Relaxed crystal structures

RbKMnCl4 (P21/m), relaxed in r2SCAN+U+rVV10:
{"group": "P2_1/m", "cell": {"a": 7.124, "b": 7.011, "c": 8.88, "beta": 108.69}, "sites": [["Rb", "2e", 0.2298, 0.25, 0.4343], ["K", "2e", 0.2824, 0.25, 0.9462], ["Mn", "2e", 0.7277, 0.25, 0.8067], ["Cl", "2e", 0.9197, 0.25, 0.0769], ["Cl", "2e", 0.9171, 0.25, 0.6333], ["Cl", "4f", 0.5005, 0.495, 0.2486]]}

Li4Mn3Cl10 (Cm), relaxed in r2SCAN+U+rVV10:
{"group": "Cm", "cell": {"a": 12.659, "b": 7.436, "c": 30.304, "beta": 98.42}, "sites": [["Li", "2a", 0, 0, 0], ["Li", "2a", 0.0042, 0, 0.4977], ["Li", "2a", 0.0681, 0, 0.2268], ["Li", "2a", 0.1364, 0, 0.3704], ["Li", "2a", 0.2008, 0, 0.0992], ["Li", "2a", 0.2616, 0, 0.8212], ["Li", "2a", 0.3343, 0, 0.9728], ["Li", "2a", 0.4012, 0, 0.1991], ["Li", "2a", 0.4088, 0, 0.6984], ["Li", "2a", 0.4697, 0, 0.4269], ["Li", "2a", 0.602, 0, 0.2987], ["Li", "2a", 0.6663, 0, 0.0257], ["Li", "2a", 0.7354, 0, 0.1715], ["Li", "2a", 0.8024, 0, 0.3986], ["Li", "2a", 0.8059, 0, 0.8994], ["Li", "2a", 0.8644, 0, 0.6223], ["Mn", "2a", 0.2007, 0, 0.5939], ["Mn", "2a", 0.5988, 0, 0.795], ["Mn", "4b", 0.0471, 0.2439, 0.8993], ["Mn", "4b", 0.148, 0.2575, 0.6981], ["Mn", "4b", 0.2525, 0.2487, 0.4976], ["Mn", "4b", 0.3522, 0.2498, 0.2986], ["Mn", "4b", 0.451, 0.2501, 0.0991], ["Cl", "2a", 0.0489, 0, 0.1464], ["Cl", "2a", 0.056, 0, 0.6485], ["Cl", "2a", 0.1467, 0, 0.948], ["Cl", "2a", 0.1543, 0, 0.4495], ["Cl", "2a", 0.2483, 0, 0.7435], ["Cl", "2a", 0.2565, 0, 0.2497], ["Cl", "2a", 0.3487, 0, 0.5465], ["Cl", "2a", 0.3525, 0, 0.0515], ["Cl", "2a", 0.4499, 0, 0.3461], ["Cl", "2a", 0.4539, 0, 0.8491], ["Cl", "2a", 0.5465, 0, 0.1472], ["Cl", "2a", 0.555, 0, 0.6511], ["Cl", "2a", 0.6457, 0, 0.9449], ["Cl", "2a", 0.6577, 0, 0.4492], ["Cl", "2a", 0.748, 0, 0.7477], ["Cl", "2a", 0.7541, 0, 0.2507], ["Cl", "2a", 0.8519, 0, 0.5447], ["Cl", "2a", 0.855, 0, 0.0501], ["Cl", "2a", 0.9476, 0, 0.3466], ["Cl", "2a", 0.9542, 0, 0.8527], ["Cl", "4b", 0.0064, 0.2607, 0.7474], ["Cl", "4b", 0.0946, 0.2351, 0.0504], ["Cl", "4b", 0.1088, 0.2378, 0.546], ["Cl", "4b", 0.1947, 0.2666, 0.8501], ["Cl", "4b", 0.2074, 0.2655, 0.3461], ["Cl", "4b", 0.2962, 0.2331, 0.6495], ["Cl", "4b", 0.3063, 0.2349, 0.1466], ["Cl", "4b", 0.3969, 0.2655, 0.4496], ["Cl", "4b", 0.4043, 0.2638, 0.9476], ["Cl", "4b", 0.4958, 0.2344, 0.2501]]}

Mn5SnCl12 (C2/m), relaxed in r2SCAN+U+rVV10:
{"group": "C2/m", "cell": {"a": 6.541, "b": 11.327, "c": 11.808, "beta": 100.64}, "sites": [["Mn", "2a", 0, 0, 0], ["Mn", "4g", 0, 0.3336, 0], ["Mn", "4h", 0, 0.1667, 0.5], ["Sn", "2d", 0, 0.5, 0.5], ["Cl", "4i", 0.1751, 0, 0.6261], ["Cl", "4i", 0.3735, 0, 0.1181], ["Cl", "8j", 0.1285, 0.1663, 0.8843], ["Cl", "8j", 0.2255, 0.3165, 0.6261]]}

CuMnCl3 (R-3), relaxed in r2SCAN+U+rVV10:
{"group": "R-3", "cell": {"a": 6.401, "c": 17.628}, "sites": [["Cu", "6c", 0, 0, 0.0743], ["Mn", "6c", 0, 0, 0.335], ["Cl", "18f", 0.0031, 0.3515, 0.9176]]}

CuMnCl3 (Pnma), relaxed in r2SCAN+U+rVV10:
{"group": "Pnma", "cell": {"a": 10.262, "b": 3.69, "c": 11.224}, "sites": [["Mn", "4c", 0.9167, 0.75, 0.1221], ["Cu", "4c", 0.0365, 0.25, 0.4236], ["Cl", "4c", 0.9262, 0.75, 0.3547], ["Cl", "4c", 0.7529, 0.25, 0.1293], ["Cl", "4c", 0.0853, 0.25, 0.1069]]}

CuMnCl3 (R-3), relaxed in PBEsol:
{"group": "R-3", "cell": {"a": 6.296, "c": 18.542}, "sites": [["Cu", "6c", 0, 0, 0.0698], ["Mn", "6c", 0, 0, 0.3341], ["Cl", "18f", 0.0015, 0.3521, 0.9221]]}

LiCuMnCl4 (Imma), relaxed in r2SCAN+U+rVV10:
{"group": "Imma", "cell": {"a": 7.2, "b": 7.4, "c": 10.27}, "sites": [["Li", "4c", 0.25, 0.25, 0.25], ["Cu", "4e", 0, 0.25, 0.6433], ["Mn", "4a", 0, 0, 0], ["Cl", "8h", 0, 0.0143, 0.243], ["Cl", "8i", 0.2449, 0.25, 1.0005]]}

Mn3In2Cl8 (C2/m), relaxed in r2SCAN+U+rVV10:
{"group": "C2/m", "cell": {"a": 15.397, "b": 7.456, "c": 6.481, "beta": 107.14}, "sites": [["Mn", "2a", 0, 0, 0], ["Mn", "4h", 0, 0.2587, 0.5], ["In", "4i", 0.2745, 0, 0.8404], ["Cl", "4i", 0.0953, 0, 0.3982], ["Cl", "4i", 0.3955, 0, 0.5558], ["Cl", "8j", 0.0935, 0.2376, 0.8908]]}

Mn3In2Cl8 (R-3m), relaxed in r2SCAN+U+rVV10:
{"group": "R-3m", "cell": {"a": 7.43, "c": 22.246}, "sites": [["Mn", "9e", 0.5, 0, 0], ["In", "6c", 0, 0, 0.1698], ["Cl", "6c", 0, 0, 0.3985], ["Cl", "18h", 0.8267, 0.1733, 0.063]]}

Li4Mn3Cl10 (C2/m), relaxed in r2SCAN+U+rVV10:
{"group": "C2/m", "cell": {"a": 26.164, "b": 3.652, "c": 7.196, "beta": 98.32}, "sites": [["Mn", "2a", 0, 0, 0], ["Mn", "4i", 0.2011, 0, 0.6266], ["Li", "4i", 0.5968, 0, 0.3074], ["Li", "4i", 0.6017, 0, 0.8074], ["Cl", "4i", 0.499, 0, 0.2437], ["Cl", "4i", 0.0973, 0, 0.0562], ["Cl", "4i", 0.103, 0, 0.5542], ["Cl", "4i", 0.7005, 0, 0.3689], ["Cl", "4i", 0.698, 0, 0.8546]]}
